Relaxed structures: amorphous Al0.8Sr0.2O1.4 on GaN

The learned potential PET-MAD made the insulator by melting and quenching. DFT then relaxed each cell, the stacks only partly.

A periodic stack with two interfaces, and hydrogen caps where the channel is cut (Al40Ga120H18N120O79Sr10), relaxed in r2SCAN:
387
Lattice="9.5674 5.5237 0 -9.5674 5.5237 0 0 0 47.5212" pbc="T T T"
Ga 0.022 5.477 0
Ga -1.551 8.241 -0.004
Ga -1.518 2.793 0.094
Ga -6.302 5.48 0.133
Ga -3.164 5.55 0.082
Ga 1.645 8.269 0.315
N 3.264 7.311 0.492
N 0.078 1.811 0.618
N 1.626 4.528 0.618
N 4.834 4.629 0.56
N -1.563 10.105 0.573
N -3.112 1.833 0.676
N -4.725 4.549 0.686
N -7.929 4.583 0.703
N -1.577 4.637 0.697
N -6.309 7.334 0.658
N 0.068 7.324 0.677
N -3.15 7.377 0.692
Ga 4.798 4.61 2.53
Ga 7.968 4.606 2.544
Ga 0.018 1.84 2.577
Ga 3.199 1.851 2.593
Ga -7.975 4.618 2.648
Ga -4.771 4.594 2.618
Ga -1.595 4.609 2.618
Ga 1.6 4.587 2.567
Ga 3.221 7.342 2.586
Ga -3.192 7.372 2.608
Ga -0.011 7.351 2.63
Ga 6.39 7.356 2.592
N 0 0 3.237
N -4.784 2.762 3.237
N -1.595 2.762 3.237
N 1.595 2.762 3.237
N 4.784 2.762 3.237
N -6.378 5.524 3.237
N -3.189 5.524 3.237
N 0 5.524 3.237
N 3.189 5.524 3.237
N 6.378 5.524 3.237
N -1.595 8.286 3.237
N 1.595 8.286 3.237
Ga 0 0 5.194
Ga -4.784 2.762 5.194
Ga -1.595 2.762 5.194
Ga 1.595 2.762 5.194
Ga 4.784 2.762 5.194
Ga -6.378 5.524 5.194
Ga -3.189 5.524 5.194
Ga 0 5.524 5.194
Ga 3.189 5.524 5.194
Ga 6.378 5.524 5.194
Ga -1.595 8.286 5.194
Ga 1.595 8.286 5.194
N -3.189 1.841 5.835
N 0 1.841 5.835
N 3.189 1.841 5.835
N -7.973 4.603 5.835
N -4.784 4.603 5.835
N -1.595 4.603 5.835
N 1.595 4.603 5.835
N 4.784 4.603 5.835
N 7.973 4.603 5.835
N -3.189 7.365 5.835
N 0 7.365 5.835
N 3.189 7.365 5.835
Ga -3.189 1.841 7.792
Ga 0 1.841 7.792
Ga 3.189 1.841 7.792
Ga -7.973 4.603 7.792
Ga -4.784 4.603 7.792
Ga -1.595 4.603 7.792
Ga 1.595 4.603 7.792
Ga 4.784 4.603 7.792
Ga 7.973 4.603 7.792
Ga -3.189 7.365 7.792
Ga 0 7.365 7.792
Ga 3.189 7.365 7.792
N 0 0 8.432
N -4.784 2.762 8.432
N -1.595 2.762 8.432
N 1.595 2.762 8.432
N 4.784 2.762 8.432
N -6.378 5.524 8.432
N -3.189 5.524 8.432
N 0 5.524 8.432
N 3.189 5.524 8.432
N 6.378 5.524 8.432
N -1.595 8.286 8.432
N 1.595 8.286 8.432
Ga 0 0 10.389
Ga -4.784 2.762 10.389
Ga -1.595 2.762 10.389
Ga 1.595 2.762 10.389
Ga 4.784 2.762 10.389
Ga -6.378 5.524 10.389
Ga -3.189 5.524 10.389
Ga 0 5.524 10.389
Ga 3.189 5.524 10.389
Ga 6.378 5.524 10.389
Ga -1.595 8.286 10.389
Ga 1.595 8.286 10.389
N -3.189 1.841 11.029
N 0 1.841 11.029
N 3.189 1.841 11.029
N -7.973 4.603 11.029
N -4.784 4.603 11.029
N -1.595 4.603 11.029
N 1.595 4.603 11.029
N 4.784 4.603 11.029
N 7.973 4.603 11.029
N -3.189 7.365 11.029
N 0 7.365 11.029
N 3.189 7.365 11.029
H -3.189 1.841 12.049
H 0 1.841 12.049
H 3.189 1.841 12.049
H -7.973 4.603 12.049
H -1.595 4.603 12.049
H 4.784 4.603 12.049
H -3.189 7.365 12.049
H 0 7.365 12.049
H 3.189 7.365 12.049
H -3.189 1.841 16.009
H 0 1.841 16.009
H 3.189 1.841 16.009
H -7.973 4.603 16.009
H -1.595 4.603 16.009
H 4.784 4.603 16.009
H -3.189 7.365 16.009
H 0 7.365 16.009
H 3.189 7.365 16.009
N -3.189 1.841 17.029
N 0 1.841 17.029
N 3.189 1.841 17.029
N -7.973 4.603 17.029
N -4.784 4.603 17.029
N -1.595 4.603 17.029
N 1.595 4.603 17.029
N 4.784 4.603 17.029
N 7.973 4.603 17.029
N -3.189 7.365 17.029
N 0 7.365 17.029
N 3.189 7.365 17.029
Ga 0 0 17.669
Ga -4.784 2.762 17.669
Ga -1.595 2.762 17.669
Ga 1.595 2.762 17.669
Ga 4.784 2.762 17.669
Ga -6.378 5.524 17.669
Ga -3.189 5.524 17.669
Ga 0 5.524 17.669
Ga 3.189 5.524 17.669
Ga 6.378 5.524 17.669
Ga -1.595 8.286 17.669
Ga 1.595 8.286 17.669
N 0 0 19.626
N -4.784 2.762 19.626
N -1.595 2.762 19.626
N 1.595 2.762 19.626
N 4.784 2.762 19.626
N -6.378 5.524 19.626
N -3.189 5.524 19.626
N 0 5.524 19.626
N 3.189 5.524 19.626
N 6.378 5.524 19.626
N -1.595 8.286 19.626
N 1.595 8.286 19.626
Ga -3.189 1.841 20.266
Ga 0 1.841 20.266
Ga 3.189 1.841 20.266
Ga -7.973 4.603 20.266
Ga -4.784 4.603 20.266
Ga -1.595 4.603 20.266
Ga 1.595 4.603 20.266
Ga 4.784 4.603 20.266
Ga 7.973 4.603 20.266
Ga -3.189 7.365 20.266
Ga 0 7.365 20.266
Ga 3.189 7.365 20.266
N -3.189 1.841 22.223
N 0 1.841 22.223
N 3.189 1.841 22.223
N -7.973 4.603 22.223
N -4.784 4.603 22.223
N -1.595 4.603 22.223
N 1.595 4.603 22.223
N 4.784 4.603 22.223
N 7.973 4.603 22.223
N -3.189 7.365 22.223
N 0 7.365 22.223
N 3.189 7.365 22.223
Ga 0 0 22.863
Ga -4.784 2.762 22.863
Ga -1.595 2.762 22.863
Ga 1.595 2.762 22.863
Ga 4.784 2.762 22.863
Ga -6.378 5.524 22.863
Ga -3.189 5.524 22.863
Ga 0 5.524 22.863
Ga 3.189 5.524 22.863
Ga 6.378 5.524 22.863
Ga -1.595 8.286 22.863
Ga 1.595 8.286 22.863
N 0 0 24.82
N -4.784 2.762 24.82
N -1.595 2.762 24.82
N 1.595 2.762 24.82
N 4.784 2.762 24.82
N -6.378 5.524 24.82
N -3.189 5.524 24.82
N 0 5.524 24.82
N 3.189 5.524 24.82
N 6.378 5.524 24.82
N -1.595 8.286 24.82
N 1.595 8.286 24.82
Ga -4.786 4.601 25.446
Ga 1.584 4.605 25.446
Ga 1.585 10.131 25.444
Ga -3.195 1.843 25.499
Ga -0.014 1.843 25.501
Ga 3.182 1.853 25.472
Ga -1.596 4.596 25.473
Ga 4.78 4.603 25.468
Ga 7.961 4.612 25.487
Ga -3.193 7.369 25.478
Ga -0.003 7.369 25.451
Ga 3.19 7.369 25.465
N 3.131 1.883 27.426
N -4.824 4.609 27.367
N -1.633 4.595 27.408
N 1.522 4.635 27.359
N 4.714 4.61 27.41
N 7.894 4.647 27.439
N -3.223 7.387 27.446
N -0.029 7.412 27.38
N 3.165 7.381 27.445
N 1.547 10.142 27.366
N -0.068 1.848 27.479
N 6.314 7.379 27.467
Ga -3.23 5.524 28.015
Ga 3.099 5.526 27.992
Ga -6.418 5.55 27.966
Ga -0.078 5.574 28.038
Ga -1.621 8.319 28.049
Ga 1.565 8.306 27.994
Ga -4.832 2.799 28.083
Ga 1.518 2.814 28.065
Ga 4.734 2.768 28.081
Ga 6.278 5.535 28.113
Ga 9.534 5.521 28.078
Ga -1.655 2.784 28.162
O -3.255 5.382 29.825
O -6.45 5.474 29.775
O 0.038 5.67 29.832
O 4.709 2.92 29.94
O 1.386 3.081 29.877
O 2.979 5.326 29.875
O -1.378 8.349 29.873
O 1.667 8.536 29.896
O -0.046 10.776 29.909
O -2.041 2.739 29.994
O -4.957 3.116 30.01
O 5.914 5.479 29.959
Al -6.483 3.922 30.539
Al 4.496 4.594 30.493
Al 1.32 4.741 30.462
Al 0.062 9.097 30.482
Al -3.341 3.806 30.572
Sr 2.734 1.713 31.288
Sr 7.818 6.16 31.302
Sr -2.964 7.231 31.277
O -6.788 4.411 32.233
O 3.929 4.371 32.168
O 1.09 4.73 32.234
O 0.084 9.179 32.238
O -3.227 4.037 32.281
O 0.765 1.095 32.719
O -4.89 7.05 32.817
Al -8.375 4.882 32.851
O 6.327 3.868 33.026
Sr -1.069 3.784 33.204
Al 2.532 4.875 33.168
Al 4.694 3.165 33.4
Sr -4.917 4.822 33.791
O 7.978 6.25 33.907
O 2.684 6.378 34.072
O 2.897 3.469 34.2
Al 6.864 4.957 34.272
Al 0.087 0.991 34.401
Sr 0.347 7.899 34.449
O 0.89 10.428 34.604
O -2.025 6.24 34.658
O 5.577 6.055 34.867
O -2.916 3.48 35.227
O -4.515 8.41 35.239
O 0.016 2.575 35.287
Al 3.888 6.288 35.317
Al -3.005 7.532 35.504
O -2.112 9.314 35.474
Al 3.447 3.255 35.854
Al -2.597 5.033 35.9
Al 6.12 7.472 35.896
O -4.001 6.057 36.239
O 4.366 7.704 36.286
O 3.391 4.948 36.4
O 0.71 6.414 36.407
Al -0.185 3.342 36.853
O -6.098 4.597 37.008
O -2.002 7.511 37.038
O 2.95 2.021 37.061
O -1.309 4.765 37.118
Al -2.119 9.293 37.247
Al 2.008 5.63 37.313
O 6.957 6.794 37.252
Al -5.419 6.112 37.365
Al -0.673 6.477 37.459
O 1.27 4.05 37.741
Al 3.426 8.53 37.745
O -0.733 10.204 37.877
O -0.023 1.978 38.011
O 2.806 6.863 38.162
Al -1.328 0.83 38.345
Al 1.711 2.403 38.4
O 6.129 3.893 38.35
O -0.188 7.416 38.853
O -4.921 6.747 38.954
Al 0.219 9.182 38.989
O 1.906 9.303 38.959
Sr 5.019 6.185 39.124
O -5.134 3.063 39.269
Al -3.91 8.166 39.494
O 7.564 6.249 39.944
O 1.924 1.851 40.013
O 4.083 3.423 40.149
Al 3.111 9.216 40.206
O -2.597 7.238 40.293
Al -5.965 7.01 40.484
Al -0.91 7.516 40.519
O -0.775 9.308 40.469
O -6.138 5.259 40.921
Al 7.636 5.007 41.206
O 3.182 5.964 41.392
O 0.265 6.846 41.525
O 5.935 4.386 41.595
Al 4.025 4.505 41.58
Sr -3.236 5.248 41.825
O -4.802 7.149 41.841
O 2.531 8.665 41.82
Al 1.905 6.978 42.121
Sr 0.137 1.87 42.273
Al -6.5 4.717 42.569
O 8.476 5.448 42.609
Al -4.002 8.44 42.69
O 3.977 3.715 43.208
O -4.992 4.582 43.402
O -7.67 5.727 43.367
O -1.989 2.755 43.461
O -2.603 7.941 43.476
O 0.69 3.99 43.669
O -1.85 5.426 43.771
O 1.657 6.911 43.851
Sr -0.356 9.202 43.943
Al -0.97 4.041 44.396
Al 1.315 5.397 44.587
Al -2.331 6.773 44.759
Al -2.733 2.067 44.92
Al 3.43 3.426 44.893
Al -4.698 4.631 45.085
Al -7.652 6.074 45.066
O 2.112 2.27 45.564
O -4.241 3.002 45.648
O 2.815 4.962 45.572
O 6.606 6.01 45.607
O 4.84 2.842 45.675
O -0.028 5.301 45.727
O -9.102 5.361 45.714
O -1.454 2.966 45.816
O -6.255 5.203 45.798
O -3.485 5.755 45.77
O -1.393 7.848 45.777
Ga 1.678 2.683 47.441
Ga 3.195 5.414 47.392
Ga 6.441 5.559 47.351
Ga -4.644 2.733 47.481
Ga -4.704 8.27 47.472
Ga 0.031 11.017 47.476

A periodic stack with two interfaces, and hydrogen caps where the channel is cut (Al40Ga120H18N120O79Sr10), relaxed in r2SCAN:
387
Lattice="9.5674 5.5237 0 -9.5674 5.5237 0 0 0 46.4017" pbc="T T T"
Ga -1.591 2.749 0.043
Ga -0.039 5.527 0.047
Ga 9.555 5.524 0.006
Ga 1.598 2.704 0.071
Ga 6.411 5.537 0.059
Ga -1.556 8.297 0.068
Ga 3.184 5.582 0.363
N -7.928 4.588 0.472
N -3.21 7.375 0.506
N -3.216 1.861 0.598
N -4.79 4.614 0.582
N 1.587 4.603 0.617
N -0.009 1.821 0.707
N -1.606 4.594 0.671
N 4.784 4.623 0.661
N -0.003 7.348 0.708
N -6.347 7.376 0.661
N 3.231 7.402 0.733
N -1.58 10.121 0.705
Ga -7.957 4.606 2.513
Ga -4.789 4.607 2.531
Ga -3.195 7.358 2.537
Ga -0.008 1.835 2.619
Ga -3.2 1.853 2.565
Ga -1.605 4.603 2.597
Ga 1.575 4.593 2.625
Ga 4.8 4.592 2.63
Ga -6.368 7.355 2.583
Ga 0.002 7.366 2.619
Ga -1.585 10.127 2.622
Ga 3.198 7.396 2.65
N 0 0 3.237
N -4.784 2.762 3.237
N -1.595 2.762 3.237
N 1.595 2.762 3.237
N 4.784 2.762 3.237
N -6.378 5.524 3.237
N -3.189 5.524 3.237
N 0 5.524 3.237
N 3.189 5.524 3.237
N 6.378 5.524 3.237
N -1.595 8.286 3.237
N 1.595 8.286 3.237
Ga 0 0 5.194
Ga -4.784 2.762 5.194
Ga -1.595 2.762 5.194
Ga 1.595 2.762 5.194
Ga 4.784 2.762 5.194
Ga -6.378 5.524 5.194
Ga -3.189 5.524 5.194
Ga 0 5.524 5.194
Ga 3.189 5.524 5.194
Ga 6.378 5.524 5.194
Ga -1.595 8.286 5.194
Ga 1.595 8.286 5.194
N -3.189 1.841 5.834
N 0 1.841 5.834
N 3.189 1.841 5.834
N -7.973 4.603 5.834
N -4.784 4.603 5.834
N -1.595 4.603 5.834
N 1.595 4.603 5.834
N 4.784 4.603 5.834
N 7.973 4.603 5.834
N -3.189 7.365 5.834
N 0 7.365 5.834
N 3.189 7.365 5.834
Ga -3.189 1.841 7.791
Ga 0 1.841 7.791
Ga 3.189 1.841 7.791
Ga -7.973 4.603 7.791
Ga -4.784 4.603 7.791
Ga -1.595 4.603 7.791
Ga 1.595 4.603 7.791
Ga 4.784 4.603 7.791
Ga 7.973 4.603 7.791
Ga -3.189 7.365 7.791
Ga 0 7.365 7.791
Ga 3.189 7.365 7.791
N 0 0 8.432
N -4.784 2.762 8.432
N -1.595 2.762 8.432
N 1.595 2.762 8.432
N 4.784 2.762 8.432
N -6.378 5.524 8.432
N -3.189 5.524 8.432
N 0 5.524 8.432
N 3.189 5.524 8.432
N 6.378 5.524 8.432
N -1.595 8.286 8.432
N 1.595 8.286 8.432
Ga 0 0 10.389
Ga -4.784 2.762 10.389
Ga -1.595 2.762 10.389
Ga 1.595 2.762 10.389
Ga 4.784 2.762 10.389
Ga -6.378 5.524 10.389
Ga -3.189 5.524 10.389
Ga 0 5.524 10.389
Ga 3.189 5.524 10.389
Ga 6.378 5.524 10.389
Ga -1.595 8.286 10.389
Ga 1.595 8.286 10.389
N -3.189 1.841 11.029
N 0 1.841 11.029
N 3.189 1.841 11.029
N -7.973 4.603 11.029
N -4.784 4.603 11.029
N -1.595 4.603 11.029
N 1.595 4.603 11.029
N 4.784 4.603 11.029
N 7.973 4.603 11.029
N -3.189 7.365 11.029
N 0 7.365 11.029
N 3.189 7.365 11.029
H -3.189 1.841 12.049
H 0 1.841 12.049
H 3.189 1.841 12.049
H -7.973 4.603 12.049
H -1.595 4.603 12.049
H 4.784 4.603 12.049
H -3.189 7.365 12.049
H 0 7.365 12.049
H 3.189 7.365 12.049
H -3.189 1.841 16.009
H 0 1.841 16.009
H 3.189 1.841 16.009
H -7.973 4.603 16.009
H -1.595 4.603 16.009
H 4.784 4.603 16.009
H -3.189 7.365 16.009
H 0 7.365 16.009
H 3.189 7.365 16.009
N -3.189 1.841 17.029
N 0 1.841 17.029
N 3.189 1.841 17.029
N -7.973 4.603 17.029
N -4.784 4.603 17.029
N -1.595 4.603 17.029
N 1.595 4.603 17.029
N 4.784 4.603 17.029
N 7.973 4.603 17.029
N -3.189 7.365 17.029
N 0 7.365 17.029
N 3.189 7.365 17.029
Ga 0 0 17.669
Ga -4.784 2.762 17.669
Ga -1.595 2.762 17.669
Ga 1.595 2.762 17.669
Ga 4.784 2.762 17.669
Ga -6.378 5.524 17.669
Ga -3.189 5.524 17.669
Ga 0 5.524 17.669
Ga 3.189 5.524 17.669
Ga 6.378 5.524 17.669
Ga -1.595 8.286 17.669
Ga 1.595 8.286 17.669
N 0 0 19.626
N -4.784 2.762 19.626
N -1.595 2.762 19.626
N 1.595 2.762 19.626
N 4.784 2.762 19.626
N -6.378 5.524 19.626
N -3.189 5.524 19.626
N 0 5.524 19.626
N 3.189 5.524 19.626
N 6.378 5.524 19.626
N -1.595 8.286 19.626
N 1.595 8.286 19.626
Ga -3.189 1.841 20.266
Ga 0 1.841 20.266
Ga 3.189 1.841 20.266
Ga -7.973 4.603 20.266
Ga -4.784 4.603 20.266
Ga -1.595 4.603 20.266
Ga 1.595 4.603 20.266
Ga 4.784 4.603 20.266
Ga 7.973 4.603 20.266
Ga -3.189 7.365 20.266
Ga 0 7.365 20.266
Ga 3.189 7.365 20.266
N -3.189 1.841 22.223
N 0 1.841 22.223
N 3.189 1.841 22.223
N -7.973 4.603 22.223
N -4.784 4.603 22.223
N -1.595 4.603 22.223
N 1.595 4.603 22.223
N 4.784 4.603 22.223
N 7.973 4.603 22.223
N -3.189 7.365 22.223
N 0 7.365 22.223
N 3.189 7.365 22.223
Ga 0 0 22.863
Ga -4.784 2.762 22.863
Ga -1.595 2.762 22.863
Ga 1.595 2.762 22.863
Ga 4.784 2.762 22.863
Ga -6.378 5.524 22.863
Ga -3.189 5.524 22.863
Ga 0 5.524 22.863
Ga 3.189 5.524 22.863
Ga 6.378 5.524 22.863
Ga -1.595 8.286 22.863
Ga 1.595 8.286 22.863
N 0 0 24.82
N -4.784 2.762 24.82
N -1.595 2.762 24.82
N 1.595 2.762 24.82
N 4.784 2.762 24.82
N -6.378 5.524 24.82
N -3.189 5.524 24.82
N 0 5.524 24.82
N 3.189 5.524 24.82
N 6.378 5.524 24.82
N -1.595 8.286 24.82
N 1.595 8.286 24.82
Ga 3.181 1.846 25.444
Ga 4.779 4.611 25.444
Ga -3.189 1.847 25.488
Ga 0.004 1.85 25.494
Ga -4.764 4.61 25.471
Ga -1.593 4.593 25.462
Ga 1.6 4.592 25.459
Ga 7.974 4.605 25.453
Ga -3.188 7.359 25.452
Ga 0.002 7.368 25.5
Ga 3.168 7.359 25.493
Ga 1.588 10.126 25.468
N 3.186 1.842 27.375
N -7.987 4.626 27.42
N -4.717 4.634 27.421
N -1.574 4.561 27.385
N 1.603 4.557 27.366
N 4.775 4.618 27.373
N 7.971 4.612 27.385
N -3.198 7.363 27.392
N 3.101 7.356 27.449
N 0.006 1.856 27.46
N -0.029 7.376 27.513
N 6.358 7.374 27.474
Ga 4.768 2.779 27.933
Ga -6.349 5.527 27.947
Ga 0.023 5.478 28.023
Ga 6.354 5.502 28.012
Ga -1.659 8.307 28.038
Ga 4.723 8.304 28.033
Ga -0.019 0.025 28.075
Ga -1.59 2.761 28.102
Ga 1.617 2.76 28.137
Ga -3.089 5.545 28.112
Ga 3.153 5.478 28.089
Ga 1.537 8.34 28.166
O 0.252 5.06 29.778
O 3.139 5.091 29.849
O -6.278 5.562 29.824
O -2.349 5.662 29.804
O -4.799 8.215 29.801
O 4.267 8.433 29.774
O 6.344 5.379 29.884
O 9.155 5.557 29.907
O -1.904 8.549 29.922
O 1.927 2.481 29.953
O -1.564 2.639 30.045
O 1.307 8.982 30.037
Al -6.137 7.233 30.48
Al -6.515 3.919 30.558
Al 7.648 6.361 30.685
Al 6.027 3.569 30.753
Al -1.026 4.306 30.802
Al -0.447 9.314 30.809
Al 1.743 4.837 30.946
Al -2.01 6.73 31.242
Sr 4.221 6.626 31.407
O 1.865 6.492 31.613
O 0.406 3.908 31.845
O -0.57 7.755 31.838
O -3.395 7.592 31.87
Sr 0.782 1.553 32.018
O 8.332 4.923 32.038
O -1.844 5.178 32.15
O -6.057 3.657 32.18
O 5.499 4.527 32.18
O -6.17 6.895 32.193
O 6.825 6.933 32.192
O 2.645 4.176 32.634
Al 0.846 7.215 32.746
Sr -3.691 3.655 32.857
Al 6.878 5.354 33.038
Al -4.627 7.118 33.105
Al 4.183 4.291 33.457
Al 1.076 4.163 33.591
O -4.202 5.684 33.948
O 0.058 2.715 34.033
O 0.553 5.86 33.971
O 4.391 5.954 34.02
O 1.288 8.318 34.101
Sr -6.552 4.757 34.214
O 4.761 2.879 34.253
O 6.963 4.96 34.714
Sr -1.873 5.855 34.874
O -4.959 3.136 35.193
O 1.817 3.86 35.349
Al 1.049 7.012 35.303
Al 4.194 6.99 35.389
O -8.212 6.214 35.522
Al 0.768 2.382 35.588
Sr -0.544 9.686 35.863
Al 5.848 4.826 36.105
O 2.582 6.505 36.062
O -0.391 7.324 36.147
O 4.291 4.158 36.59
Al 2.687 4.762 36.592
O 5.394 6.487 36.583
Al -4.449 4.069 36.655
O -2.906 4.84 36.682
O -5.804 5.19 36.794
O 0.013 2.692 37.137
Al -7.423 5.789 37.075
O 6.908 4.035 37.268
Sr -4.587 7.41 37.286
O 1.13 10.012 37.667
O 2.51 1.793 37.846
O 1.774 4.669 38.144
O -4.371 3.142 38.2
Al 5.366 6.923 38.319
Al 1.281 2.891 38.356
Sr -1.768 3.55 38.515
Al 7.05 4.705 38.876
O 6.956 6.451 38.87
Al 0.71 9.391 39.221
O 4.241 6.105 39.32
Al 1.204 5.811 39.416
O -4.445 6.615 39.534
O -0.984 9.676 39.617
O 1.202 7.692 39.689
O -0.457 5.408 39.767
O 0.629 2.722 39.918
Sr -5.522 4.569 39.871
O 6.122 3.828 40.164
O -7.903 4.753 40.388
Al -3.834 7.646 40.727
O 2.097 5.666 40.96
Al 3.88 5.959 40.979
O -2.066 7.458 40.998
Al -1.047 6.105 41.223
Al -1.831 9.201 41.168
Al 1.761 7.566 41.435
Al 1.105 2.532 41.53
O 3.559 7.611 41.594
Al 1.07 10.404 42.01
O 2.728 2.761 42.172
O -4.825 4.379 42.222
O -2.087 5.103 42.241
O 0.26 6.878 42.285
O -0.528 9.772 42.265
O 0.774 1.027 42.422
O -4.395 7.081 42.408
O 4.317 5.245 42.509
O 0.016 3.433 42.691
O 1.961 9.041 42.722
O -2.789 9.411 42.676
Al -3.75 5.496 42.947
Al 3.742 8.724 42.998
Sr 2.046 4.78 43.405
Al -5.897 7.458 43.402
Al 5.4 4.429 43.523
Al -1.345 4.32 43.678
Al -1.477 9.999 43.797
Al 0.096 1.883 43.877
Al 0.09 7.228 44.001
O -5.907 6.029 44.45
O 4.399 3.264 44.493
O -2.967 5.111 44.51
O 4.358 8.211 44.525
O -1.35 2.783 44.617
O -0.306 5.537 44.57
O 9.191 5.735 44.594
O 1.547 2.535 44.684
O 6.54 5.153 44.687
O -1.042 8.436 44.653
O 1.631 7.232 44.803
Ga -6.307 5.593 46.191
Ga -4.81 2.788 46.259
Ga 4.733 2.807 46.323
Ga -3.19 5.474 46.301
Ga 1.638 8.195 46.366
